Relaxed surfaces of Sb3BiSe6 (P21/m)

Miller indices refer to the conventional cell with roughly a = 11.7 Å, b = 4.0 Å, c = 12.0 Å, beta = 90.4°. A slab's termination, or an adsorbate's site, needn't be the most stable one. Unless it was free, the lattice is the bulk crystal's, which may come from another functional.

A (001) slab (2 Bi, 6 Sb and 12 Se atoms), relaxed in r2SCAN+rVV10 with the first 6 atoms held:
20
Lattice="4.0253 0 0 0 11.5851 0 0 0 25.488" pbc="T T F"
Se 3.019 6.376 11.315
Sb 3.019 11.016 11.544
Se 1.006 9.289 12.308
Se 3.019 3.544 13.26
Sb 1.006 5.352 14.027
Se 1.006 0.636 14.245
Se 3.019 2.199 7.154
Sb 1.006 0.567 8.014
Se 1.006 5.245 8.069
Se 3.019 10.013 9.148
Bi 3.019 3.953 9.438
Bi 1.006 7.738 9.967
Se 1.006 1.5 10.402
Se 3.019 7.292 15.084
Sb 3.019 2.008 15.413
Sb 1.006 9.772 16.194
Se 1.006 4.268 16.38
Se 3.019 11.003 17.426
Sb 3.019 6.326 17.459
Se 1.006 8.025 18.294

A (10-2) slab (4 Bi, 12 Sb and 24 Se atoms), relaxed in r2SCAN+rVV10:
40
Lattice="4.0253 0 0 0 26.1434 0 0 0 24.8256" pbc="T T F"
Se 1.006 10.939 7.533
Sb 3.019 24.564 8.048
Se 1.006 0.15 8.15
Se 1.006 21.969 8.298
Sb 3.019 19.766 8.356
Se 3.019 6.632 8.533
Se 1.006 17.821 8.488
Se 1.006 3.487 9.056
Sb 1.006 12.883 9.126
Bi 3.019 9.458 9.285
Bi 1.006 5.984 10.369
Sb 3.019 2.373 10.566
Se 3.019 24.237 10.635
Se 3.019 12.072 10.727
Se 3.019 15.664 10.745
Se 3.019 20.041 10.914
Sb 1.006 22.261 10.874
Sb 1.006 17.385 11.116
Se 1.006 8.964 11.184
Se 3.019 4.389 12.212
Se 1.006 1.161 12.613
Se 3.019 22.729 13.642
Sb 3.019 14.308 13.709
Se 1.006 11.652 13.912
Sb 3.019 9.431 13.951
Se 1.006 16.029 14.081
Se 1.006 19.62 14.098
Se 1.006 7.456 14.191
Sb 1.006 3.176 14.26
Bi 3.019 25.709 14.457
Bi 1.006 22.234 15.541
Sb 3.019 18.809 15.7
Se 3.019 2.063 15.77
Se 3.019 13.871 16.337
Se 1.006 25.061 16.293
Se 3.019 9.724 16.528
Sb 1.006 11.927 16.469
Se 3.019 5.4 16.676
Sb 1.006 7.129 16.778
Se 3.019 20.754 17.292

A (103) slab (6 Bi, 18 Sb and 36 Se atoms), relaxed in r2SCAN+rVV10 with the first 28 atoms held:
60
Lattice="4.0253 0 0 0 36.6994 0 0 0 28.252" pbc="T T F"
Sb 3.019 11.789 11.847
Sb 1.006 34.738 11.904
Se 1.006 9.907 12.005
Sb 3.019 31.075 12.125
Sb 1.006 5.625 12.345
Se 3.019 26.793 12.465
Sb 3.019 1.961 12.566
Sb 1.006 24.91 12.623
Bi 1.006 20.137 13.035
Se 3.019 22.609 13.035
Se 1.006 32.534 13.44
Se 3.019 35.604 13.458
Se 3.019 18.428 13.897
Se 3.019 7.093 13.998
Se 1.006 3.858 14.254
Se 1.006 29.222 14.355
Se 1.006 12.046 14.794
Se 3.019 15.116 14.812
Se 1.006 25.041 15.217
Bi 3.019 27.513 15.217
Sb 3.019 22.739 15.629
Sb 1.006 8.989 15.686
Se 1.006 20.857 15.787
Sb 3.019 5.326 15.907
Sb 1.006 16.575 16.127
Se 3.019 1.044 16.247
Sb 3.019 12.912 16.348
Sb 1.006 35.861 16.405
Se 3.019 29.654 7.313
Se 1.006 26.301 7.789
Se 3.019 15.841 8.637
Sb 1.006 31.137 8.597
Sb 1.006 13.976 8.909
Sb 3.019 27.561 8.946
Se 3.019 11.698 9.277
Bi 1.006 9.135 9.384
Se 3.019 7.355 9.762
Se 3.019 32.762 10.163
Se 1.006 18.432 10.502
Se 1.006 29.538 10.593
Se 1.006 1.064 11.021
Se 3.019 4.154 11.059
Bi 3.019 16.707 11.321
Se 1.006 14.112 11.479
Se 3.019 33.538 16.773
Bi 1.006 30.943 16.931
Se 1.006 6.796 17.193
Se 3.019 9.887 17.231
Se 3.019 18.112 17.659
Se 3.019 29.218 17.75
Se 1.006 14.888 18.089
Se 1.006 3.596 18.49
Bi 3.019 1.815 18.868
Se 1.006 35.951 18.975
Sb 1.006 20.089 19.306
Sb 3.019 33.673 19.343
Se 1.006 31.808 19.615
Sb 3.019 16.513 19.656
Se 3.019 21.349 20.463
Se 1.006 17.996 20.939

A (102) slab (4 Bi, 12 Sb and 24 Se atoms), relaxed in r2SCAN+rVV10:
40
Lattice="4.0253 0 0 0 26.0252 0 0 0 24.9094" pbc="T T F"
Se 3.019 23.092 7.563
Bi 1.006 9.426 8.102
Se 3.019 7.6 8.202
Se 3.019 12 8.389
Sb 1.006 14.293 8.404
Se 3.019 16.177 8.503
Se 1.006 1.294 8.727
Sb 3.019 21.121 9.082
Se 3.019 4.331 9.165
Sb 1.006 24.466 9.374
Sb 3.019 1.969 10.424
Sb 1.006 5.54 10.663
Se 1.006 21.934 10.708
Se 1.006 9.76 10.791
Se 1.006 18.392 10.78
Sb 3.019 11.711 10.959
Se 1.006 13.991 10.966
Se 3.019 24.925 11.151
Bi 3.019 16.581 11.303
Se 1.006 3.53 12.312
Se 3.019 6.755 12.597
Bi 1.006 19.729 13.606
Se 1.006 11.385 13.758
Se 3.019 22.318 13.944
Sb 1.006 24.599 13.95
Se 3.019 0.524 14.119
Se 3.019 17.917 14.129
Sb 3.019 4.745 14.246
Se 3.019 14.376 14.202
Sb 1.006 8.316 14.486
Sb 3.019 11.843 15.535
Se 1.006 5.953 15.745
Sb 1.006 15.189 15.828
Se 3.019 8.991 16.182
Se 1.006 20.133 16.407
Sb 3.019 22.016 16.505
Se 1.006 24.31 16.521
Se 1.006 2.684 16.707
Bi 3.019 0.859 16.807
Se 1.006 13.218 17.346
